Relaxed crystal structures

CoAsO4 (P21/c), no spin, relaxed in r2SCAN+U:
{"group": "P2_1/c", "cell": {"a": 5.675, "b": 4.354, "c": 5.207, "beta": 123.49}, "sites": [["Co", "2a", 0, 0, 0], ["As", "2b", 0.5, 0, 0], ["O", "4e", 0.1635, 0.3154, 0.3057], ["O", "4e", 0.6491, 0.2979, 0.3134]]}

CoO2H (Pnnm), no spin, relaxed in r2SCAN+U:
{"group": "Pnnm", "cell": {"a": 4.649, "b": 4.118, "c": 2.845}, "sites": [["Co", "2a", 0, 0, 0], ["O", "4g", 0.3549, 0.2387, 0], ["H", "2d", 0, 0.5, 0.5]]}

CoScO3 (Pnma), relaxed in r2SCAN+U:
{"group": "Pbnm", "cell": {"a": 4.912, "b": 5.27, "c": 7.155}, "sites": [["Sc", "4c", 0.9725, 0.0794, 0.25], ["Co", "4b", 0.5, 0, 0], ["O", "4c", 0.1292, 0.451, 0.25], ["O", "8d", 0.6845, 0.3076, 0.0641]]}

Co3BO6 (P21), relaxed in r2SCAN+U:
{"group": "P2_1", "cell": {"a": 5.642, "b": 4.301, "c": 7.249, "beta": 101.23}, "sites": [["Co", "2a", 0.4073, 0.0075, 0.6501], ["Co", "2a", 0.9189, 0.0171, 0.6508], ["Co", "2a", 0.7615, 0, 0.0398], ["B", "2a", 0.3063, 0.0864, 0.2298], ["O", "2a", 0.6914, 0.2552, 0.7698], ["O", "2a", 0.1912, 0.2242, 0.7568], ["O", "2a", 0.0747, 0.2323, 0.1411], ["O", "2a", 0.4963, 0.2335, 0.1405], ["O", "2a", 0.3557, 0.2434, 0.4239], ["O", "2a", 0.8608, 0.2625, 0.4371]]}

Co3BO6 (P21), no spin, relaxed in r2SCAN+U:
{"group": "P2_1", "cell": {"a": 5.544, "b": 4.304, "c": 6.994, "beta": 101.26}, "sites": [["Co", "2a", 0.4086, 0.0075, 0.6555], ["Co", "2a", 0.9204, 0.023, 0.6538], ["Co", "2a", 0.7567, -0.0048, 0.025], ["B", "2a", 0.3032, 0.0802, 0.2219], ["O", "2a", 0.6956, 0.2509, 0.7843], ["O", "2a", 0.1928, 0.2485, 0.7583], ["O", "2a", 0.0673, 0.2335, 0.1231], ["O", "2a", 0.4942, 0.2361, 0.123], ["O", "2a", 0.3546, 0.2321, 0.4182], ["O", "2a", 0.8605, 0.2704, 0.4347]]}

CoTcO4 (C2/m), relaxed in r2SCAN+U:
{"group": "C2/m", "cell": {"a": 9.308, "b": 5.773, "c": 4.669, "beta": 92.49}, "sites": [["Tc", "4g", 0, 0.2277, 0], ["Co", "4i", 0.2648, 0, 0.4916], ["O", "8j", 0.1424, 0.2409, 0.2791], ["O", "4i", 0.1078, 0, 0.7854], ["O", "4i", 0.4108, 0, 0.1861]]}
